Relaxed structures from a DFT study of Ta on Nb's site at the 1/2⟨111⟩ screw dislocation in Nb (Im-3m)

They can include metastable forms and reference structures, such as a clean host or a free molecule. Learned potentials proposed many of the starting structures, and made any amorphous part.

The defect in the perfect supercell (Nb215Ta), relaxed in PBEsol with the first 36 atoms held:
216
Lattice="21.3781 0 -0.9448 12.0252 20.8283 0 0 0 8.5031" pbc="T T T"
Nb 8.017 9.257 0
Nb 12.025 11.571 0
Nb 24.05 13.886 0
Nb 20.042 16.2 0
Nb 10.689 9.257 0.945
Nb 6.681 11.571 0.945
Nb 18.706 13.886 0.945
Nb 22.714 16.2 0.945
Nb 9.353 6.943 1.89
Nb 9.353 11.571 1.89
Nb 21.378 13.886 1.89
Nb 21.378 18.514 1.89
Nb 8.017 9.257 2.834
Nb 12.025 11.571 2.834
Nb 24.05 13.886 2.834
Nb 20.042 16.2 2.834
Nb 10.689 9.257 3.779
Nb 6.681 11.571 3.779
Nb 18.706 13.886 3.779
Nb 22.714 16.2 3.779
Nb 9.353 6.943 4.724
Nb 9.353 11.571 4.724
Nb 21.378 13.886 4.724
Nb 21.378 18.514 4.724
Nb 8.017 9.257 5.669
Nb 12.025 11.571 5.669
Nb 24.05 13.886 5.669
Nb 20.042 16.2 5.669
Nb 10.689 9.257 6.614
Nb 6.681 11.571 6.614
Nb 18.706 13.886 6.614
Nb 22.714 16.2 6.614
Nb 9.353 6.943 7.558
Nb 9.353 11.571 7.558
Nb 21.378 13.886 7.558
Nb 21.378 18.514 7.558
Nb 8.017 0.001 0
Nb 16.032 -0.001 0
Nb 4.007 2.314 -0.001
Nb 12.025 2.314 0
Ta 20.042 2.313 0
Nb 8.017 4.629 0
Nb 16.031 4.63 0
Nb 4.008 6.944 -0.001
Nb 12.025 6.943 0
Nb 20.042 6.945 0
Nb 16.034 9.258 0.001
Nb 24.051 9.258 -0.001
Nb 20.042 11.572 0
Nb 8.017 13.885 0
Nb 16.034 13.886 0
Nb 12.025 16.199 -0.001
Nb 28.059 16.199 0.001
Nb 16.034 18.514 0
Nb 24.05 18.514 0
Nb 2.675 -0.001 0.945
Nb 10.689 0 0.945
Nb 6.681 2.315 0.945
Nb 14.698 2.314 0.946
Nb 2.674 4.629 0.945
Nb 10.689 4.628 0.945
Nb 18.703 4.635 0.947
Nb 6.681 6.943 0.945
Nb 14.698 6.943 0.945
Nb 22.713 6.941 0.946
Nb 18.706 9.258 0.946
Nb 14.698 11.571 0.945
Nb 22.714 11.572 0.945
Nb 10.689 13.885 0.945
Nb 26.723 13.886 0.945
Nb 14.698 16.199 0.944
Nb 10.689 18.512 0.944
Nb 18.706 18.515 0.945
Nb 26.722 18.514 0.945
Nb 30.727 20.82 0.947
Nb 5.346 0.001 1.89
Nb 13.361 -0.001 1.889
Nb 21.373 0.011 1.88
Nb 1.344 2.314 1.892
Nb 9.353 2.314 1.89
Nb 17.382 2.314 1.879
Nb 5.345 4.629 1.89
Nb 13.361 4.629 1.889
Nb 21.373 4.617 1.881
Nb 17.369 6.945 1.892
Nb 5.345 9.258 1.889
Nb 13.361 9.257 1.89
Nb 21.378 9.258 1.889
Nb 17.37 11.572 1.89
Nb 25.386 11.572 1.889
Nb 13.361 13.885 1.889
Nb 9.353 16.199 1.89
Nb 17.37 16.2 1.89
Nb 25.386 16.2 1.89
Nb 13.361 18.515 1.891
Nb 29.394 18.512 1.892
Nb 8.017 0 2.835
Nb 16.033 0.002 2.834
Nb 4.011 2.314 2.837
Nb 12.027 2.314 2.833
Nb 20.042 2.314 2.841
Nb 8.017 4.629 2.835
Nb 16.034 4.626 2.833
Nb 24.049 4.63 2.834
Nb 4.009 6.943 2.833
Nb 12.025 6.943 2.835
Nb 20.044 6.942 2.834
Nb 16.033 9.258 2.834
Nb 24.05 9.256 2.833
Nb 20.042 11.572 2.835
Nb 8.017 13.886 2.835
Nb 16.034 13.885 2.835
Nb 12.025 16.199 2.834
Nb 28.059 16.199 2.835
Nb 16.035 18.514 2.834
Nb 24.05 18.514 2.834
Nb 2.671 -0.001 3.779
Nb 10.689 0 3.779
Nb 18.705 -0.002 3.782
Nb 6.682 2.315 3.779
Nb 14.698 2.314 3.778
Nb 10.69 4.629 3.779
Nb 18.705 4.63 3.782
Nb 6.681 6.943 3.779
Nb 14.698 6.943 3.78
Nb 22.714 6.942 3.778
Nb 18.706 9.257 3.78
Nb 14.697 11.571 3.78
Nb 22.714 11.571 3.779
Nb 10.689 13.885 3.779
Nb 26.723 13.885 3.78
Nb 14.697 16.201 3.778
Nb 10.691 18.515 3.778
Nb 18.706 18.514 3.78
Nb 26.723 18.514 3.78
Nb 5.345 0.001 4.725
Nb 13.361 0 4.723
Nb 1.338 2.314 4.728
Nb 9.353 2.315 4.724
Nb 17.368 2.314 4.72
Nb 5.344 4.628 4.725
Nb 13.362 4.628 4.723
Nb 21.379 4.63 4.721
Nb 17.371 6.942 4.725
Nb 5.344 9.257 4.724
Nb 13.362 9.257 4.724
Nb 21.378 9.257 4.723
Nb 17.37 11.571 4.725
Nb 25.386 11.572 4.723
Nb 13.361 13.885 4.723
Nb 9.353 16.2 4.725
Nb 17.369 16.2 4.725
Nb 25.387 16.2 4.724
Nb 13.361 18.514 4.723
Nb 29.396 18.514 4.725
Nb 0.001 -0.002 5.665
Nb 8.017 0 5.669
Nb 16.035 -0.002 5.669
Nb 4.008 2.315 5.67
Nb 12.024 2.314 5.669
Nb 20.042 2.314 5.662
Nb 8.016 4.629 5.669
Nb 16.035 4.63 5.669
Nb 4.008 6.943 5.668
Nb 12.025 6.943 5.669
Nb 20.041 6.942 5.67
Nb 16.034 9.256 5.67
Nb 24.051 9.258 5.668
Nb 20.042 11.572 5.669
Nb 8.017 13.886 5.669
Nb 16.034 13.886 5.669
Nb 12.025 16.2 5.668
Nb 28.059 16.2 5.67
Nb 16.034 18.514 5.668
Nb 24.05 18.513 5.668
Nb 2.672 0.002 6.614
Nb 10.689 -0.001 6.613
Nb 18.712 0.01 6.622
Nb 6.68 2.315 6.615
Nb 14.696 2.314 6.611
Nb 22.701 2.313 6.624
Nb 2.672 4.626 6.614
Nb 10.689 4.629 6.613
Nb 18.711 4.618 6.623
Nb 6.681 6.943 6.613
Nb 14.697 6.943 6.614
Nb 22.715 6.945 6.611
Nb 18.706 9.258 6.614
Nb 14.698 11.572 6.614
Nb 22.714 11.572 6.613
Nb 10.689 13.885 6.613
Nb 26.722 13.885 6.614
Nb 14.698 16.199 6.614
Nb 10.688 18.515 6.614
Nb 18.706 18.514 6.613
Nb 26.722 18.514 6.614
Nb 5.345 0 7.559
Nb 13.361 0 7.558
Nb 9.354 2.315 7.559
Nb 17.362 2.313 7.556
Nb 5.345 4.63 7.559
Nb 13.361 4.629 7.558
Nb 21.381 4.635 7.556
Nb 17.371 6.942 7.557
Nb 5.345 9.257 7.558
Nb 13.361 9.257 7.558
Nb 21.378 9.258 7.558
Nb 17.37 11.572 7.559
Nb 25.386 11.571 7.558
Nb 13.361 13.885 7.558
Nb 9.353 16.199 7.559
Nb 17.37 16.2 7.559
Nb 25.386 16.2 7.558
Nb 13.362 18.512 7.556
Nb 29.396 18.515 7.557
Nb 12.03 20.82 8.501
